Relaxed crystal structures

TiPtAl (P63/mmc), relaxed in PBEsol:
{"group": "P6_3/mmc", "cell": {"a": 4.4, "c": 5.368}, "sites": [["Ti", "2a", 0, 0, 0], ["Pt", "2c", "1/3", "2/3", 0.25], ["Al", "2d", "1/3", "2/3", 0.75]]}
